Relaxed crystal structures

InGa3Sb4 (I-42m), relaxed in r2SCAN:
{"group": "I-42m", "cell": {"a": 6.24, "c": 12.458}, "sites": [["In", "2a", 0, 0, 0], ["Ga", "2b", 0, 0, 0.5], ["Ga", "4d", 0, 0.5, 0.25], ["Sb", "8i", 0.2612, 0.2612, 0.1292]]}

InSn2Sb (R3m), relaxed in r2SCAN:
{"group": "R3m", "cell": {"a": 4.64, "c": 22.787}, "sites": [["In", "3a", 0, 0, 0], ["Sn", "3a", 0, 0, 0.1245], ["Sn", "3a", 0, 0, 0.4992], ["Sb", "3a", 0, 0, 0.6238]]}

InAl3Bi4 (I-42m), relaxed in r2SCAN:
{"group": "I-42m", "cell": {"a": 6.463, "c": 12.923}, "sites": [["In", "2a", 0, 0, 0], ["Al", "2b", 0, 0, 0.5], ["Al", "4d", 0, 0.5, 0.25], ["Bi", "8i", 0.2606, 0.2606, 0.1292]]}

InGa3BiSb3 (R3m), relaxed in r2SCAN:
{"group": "R3m", "cell": {"a": 8.907, "c": 10.892}, "sites": [["In", "3a", 0, 0, 0], ["Ga", "9b", 0.1692, 0.8308, 0.3374], ["Sb", "9b", 0.8279, 0.1721, 0.9172], ["Bi", "3a", 0, 0, 0.2615]]}

InAl3Bi3As (R3m), relaxed in r2SCAN:
{"group": "R3m", "cell": {"a": 8.878, "c": 10.924}, "sites": [["In", "3a", 0, 0, 0], ["Al", "9b", 0.1568, 0.8432, 0.3199], ["Bi", "9b", 0.8268, 0.1732, 0.904], ["As", "3a", 0, 0, 0.2474]]}

InGa3Bi3As (R3m), relaxed in r2SCAN:
{"group": "R3m", "cell": {"a": 8.878, "c": 10.926}, "sites": [["In", "3a", 0, 0, 0], ["Ga", "9b", 0.158, 0.842, 0.3157], ["Bi", "9b", 0.8281, 0.1719, 0.8996], ["As", "3a", 0, 0, 0.2451]]}

InGaAl2Bi3As (Cm), relaxed in r2SCAN:
{"group": "Cm", "cell": {"a": 8.914, "b": 8.884, "c": 6.281, "beta": 89.75}, "sites": [["In", "2a", 0, 0, 0], ["Ga", "2a", 0.4818, 0, -0.0025], ["Al", "4b", 0.2408, 0.233, 0.472], ["Bi", "2a", 0.731, 0, 0.2501], ["Bi", "4b", 0.9898, 0.2575, 0.7262], ["As", "2a", 0.2497, 0, 0.2396]]}

Hf2Pt2InSb (P-4m2), relaxed in PBEsol:
{"group": "P-4m2", "cell": {"a": 4.468, "c": 6.303}, "sites": [["In", "1a", 0, 0, 0], ["Sb", "1c", 0.5, 0.5, 0.5], ["Hf", "1b", 0.5, 0.5, 0], ["Hf", "1d", 0, 0, 0.5], ["Pt", "2g", 0, 0.5, 0.2562]]}

In2Al2Bi3As (Cmm2), relaxed in r2SCAN:
{"group": "Cmm2", "cell": {"a": 9.059, "b": 8.986, "c": 6.403}, "sites": [["In", "4d", 0.2421, 0, 0], ["Al", "4e", 0, 0.2323, 0.4737], ["As", "2a", 0, 0, 0.2492], ["Bi", "2b", 0, 0.5, 0.2604], ["Bi", "4c", 0.25, 0.25, 0.7172]]}

InGaAl2Bi3As (Cm), relaxed in r2SCAN:
{"group": "Cm", "cell": {"a": 8.919, "b": 8.884, "c": 7.663, "beta": 125.27}, "sites": [["In", "2a", 0, 0, 0], ["Ga", "2a", 0.4692, 0, 0.0031], ["Al", "4b", 0.4731, 0.2304, 0.4758], ["Bi", "2a", 0.8471, 0, 0.249], ["Bi", "4b", 0.8483, 0.2617, 0.7296], ["As", "2a", 0.3684, 0, 0.2465]]}

InGaAl2Bi3As (Pmm2), relaxed in r2SCAN:
{"group": "Pmm2", "cell": {"a": 4.432, "b": 4.43, "c": 12.636}, "sites": [["As", "1a", 0, 0, 0], ["Al", "1c", 0.5, 0, 0.1024], ["Bi", "1d", 0.5, 0.5, 0.2297], ["Ga", "1b", 0, 0.5, 0.3565], ["Bi", "1a", 0, 0, 0.4829], ["In", "1c", 0.5, 0, 0.6273], ["Bi", "1d", 0.5, 0.5, 0.7711], ["Al", "1b", 0, 0.5, 0.8972]]}
